Relaxed point defects in BNAs3 (P-3)

Each is one defect in a periodic cell, named by the atoms that it adds and removes. Nearby atoms may have rearranged, and its site needn't be the most stable one. Unless it was free, the lattice is the bulk crystal's, which may come from another functional.

One N vacancy (As126B42N41), relaxed in r2SCAN:
209
Lattice="-9.8426 -5.6826 0 9.8426 -5.6826 0 0 0 34.2944" pbc="T T T"
As -1.333 -9.684 0.609
As -4.614 -7.79 0.61
As 1.948 -7.79 0.609
As -7.895 -5.896 0.609
As -1.333 -5.896 0.609
As 5.229 -5.896 0.61
As -4.614 -4.001 0.609
As 1.948 -4.001 0.61
As -1.333 -2.107 0.609
As -0.239 -7.79 3.013
As -3.52 -5.896 3.013
As 3.042 -5.896 3.013
As -6.801 -4.001 3.013
As -0.239 -4.001 3.013
As 6.323 -4.001 3.013
As -3.52 -2.107 3.013
As 3.042 -2.107 3.013
As -0.239 -0.213 3.013
As 0.854 -9.684 4.281
As -2.426 -7.79 4.281
As 4.135 -7.79 4.281
As -5.707 -5.896 4.281
As 0.854 -5.896 4.281
As 7.416 -5.896 4.281
As -2.426 -4.001 4.281
As 4.135 -4.001 4.281
As 0.854 -2.107 4.281
As -1.333 -9.684 6.694
As -4.613 -7.79 6.695
As 1.948 -7.79 6.694
As -7.894 -5.896 6.694
As -1.333 -5.896 6.695
As 5.229 -5.896 6.695
As -4.613 -4.001 6.695
As 1.948 -4.001 6.695
As -1.333 -2.107 6.695
As -0.239 -7.79 7.964
As -3.52 -5.896 7.964
As 3.042 -5.895 7.964
As -6.801 -4.001 7.964
As -0.239 -4.001 7.964
As 6.323 -4.001 7.964
As -3.52 -2.107 7.964
As 3.042 -2.107 7.964
As -0.239 -0.213 7.964
As 0.855 -9.684 10.392
As -2.426 -7.79 10.387
As 4.135 -7.79 10.387
As -5.707 -5.895 10.389
As 0.855 -5.896 10.389
As 7.417 -5.896 10.389
As -2.426 -4.001 10.393
As 4.136 -4.001 10.391
As 0.855 -2.107 10.387
As -1.334 -9.683 11.675
As -4.611 -7.789 11.674
As 1.95 -7.789 11.675
As -7.894 -5.898 11.675
As -1.332 -5.898 11.674
As 5.229 -5.898 11.674
As -4.616 -4 11.674
As 1.946 -4 11.673
As -1.33 -2.106 11.674
B -3.857 -8.065 15.444
N 5.518 -7.524 15.447
B -6.199 -7.254 15.447
B 6.924 -7.254 15.444
N -3.387 -6.712 15.447
B -1.982 -6.441 15.447
B 4.581 -6.441 15.444
N -5.731 -5.9 15.45
N 0.831 -5.901 15.45
B -4.324 -5.629 15.445
B 2.237 -5.629 15.448
B -0.107 -4.818 15.444
B 6.455 -4.818 15.447
N 0.362 -3.465 15.447
B -4.793 -3.195 15.446
B 1.768 -3.195 15.444
B -0.576 -2.383 15.446
N -0.575 -9.96 15.495
B 0.831 -9.689 15.486
N -2.919 -9.147 15.455
N 3.643 -9.148 15.463
B -1.513 -8.877 15.459
N 1.299 -8.336 15.494
B 2.706 -8.065 15.458
N -1.044 -7.524 15.463
B 0.362 -7.253 15.459
N 3.175 -6.712 15.455
N 7.393 -5.9 15.45
B 8.798 -5.63 15.46
N -8.074 -5.088 15.494
N -1.513 -5.088 15.464
N 5.049 -5.088 15.464
B -6.668 -4.818 15.459
N -3.856 -4.277 15.464
N 2.706 -4.277 15.464
B -2.45 -4.006 15.458
B 4.112 -4.006 15.459
N -1.982 -2.653 15.464
N 4.58 -2.653 15.463
N 2.237 -1.842 15.455
N -0.106 -1.029 15.463
B 1.3 -0.76 15.459
B -0.538 -9.954 18.927
B -2.905 -9.157 18.91
B 3.652 -9.144 18.915
N -1.466 -8.891 18.919
B 1.289 -8.37 18.927
N -3.843 -8.071 18.898
N 2.674 -8.098 18.919
B -1.05 -7.521 18.916
B 5.524 -7.518 18.901
N 0.366 -7.301 18.919
N -6.202 -7.247 18.903
N 6.936 -7.243 18.897
B -3.393 -6.712 18.901
B 3.163 -6.718 18.909
N -8.552 -6.397 18.919
N -1.98 -6.446 18.899
N 4.572 -6.449 18.897
B -5.745 -5.897 18.916
B 0.837 -5.916 18.916
B 7.405 -5.889 18.916
N -4.337 -5.627 18.896
N 2.235 -5.637 18.901
N 8.841 -5.605 18.918
B -8.095 -5.061 18.927
B -1.51 -5.089 18.886
B 5.047 -5.092 18.887
N -6.709 -4.797 18.919
N -0.101 -4.832 18.897
N 6.464 -4.818 18.902
B -3.854 -4.278 18.885
B 2.707 -4.273 18.887
N -2.448 -4.007 18.859
N 4.113 -4.007 18.862
B 0.367 -3.472 18.902
N -4.795 -3.192 18.898
N 1.769 -3.183 18.897
B -1.98 -2.653 18.886
B 4.586 -2.656 18.888
N -0.57 -2.382 18.899
B 2.24 -1.828 18.91
B -0.104 -1.038 18.915
As 0.854 -9.684 22.547
As -2.432 -7.782 22.589
As 4.145 -7.789 22.588
As -5.699 -5.897 22.589
As 0.851 -5.888 22.589
As 7.411 -5.902 22.589
As -2.426 -4.001 22.605
As 4.136 -4.001 22.6
As 0.851 -2.116 22.589
As -1.329 -9.684 23.845
As 1.946 -7.793 23.845
As -7.897 -5.893 23.845
As -4.614 -7.789 23.879
As -1.331 -5.898 23.881
As 5.229 -5.896 23.879
As -4.617 -4.002 23.88
As 1.948 -4.002 23.879
As -1.331 -2.105 23.881
As -0.239 -7.79 26.288
As -3.519 -5.894 26.287
As 3.039 -5.9 26.278
As -6.802 -4.001 26.288
As -0.24 -4.001 26.287
As 6.328 -4.001 26.278
As -3.519 -2.108 26.287
As 3.039 -2.102 26.278
As -0.239 -0.212 26.288
As 4.135 -4.001 27.538
As 0.855 -9.684 27.56
As -2.426 -7.79 27.554
As 4.135 -7.79 27.554
As -5.707 -5.895 27.554
As 0.855 -5.896 27.554
As 7.416 -5.895 27.554
As -2.426 -4.001 27.557
As 0.855 -2.107 27.554
As -1.333 -9.684 29.965
As -4.614 -7.79 29.964
As 1.948 -7.79 29.965
As -7.895 -5.896 29.965
As -1.333 -5.896 29.963
As 5.228 -5.895 29.964
As -4.614 -4.001 29.963
As 1.948 -4.001 29.964
As -1.333 -2.107 29.963
As -0.239 -7.79 31.232
As -3.52 -5.896 31.231
As 3.042 -5.895 31.233
As -6.801 -4.001 31.232
As -0.239 -4.001 31.231
As 6.322 -4.001 31.233
As -3.52 -2.107 31.231
As 3.042 -2.107 31.233
As -0.239 -0.213 31.232
As 0.854 -9.684 33.637
As -2.427 -7.79 33.637
As 4.135 -7.79 33.637
As -5.707 -5.896 33.637
As 0.854 -5.896 33.637
As 7.416 -5.896 33.637
As -2.427 -4.001 33.637
As 4.135 -4.001 33.637
As 0.854 -2.107 33.637
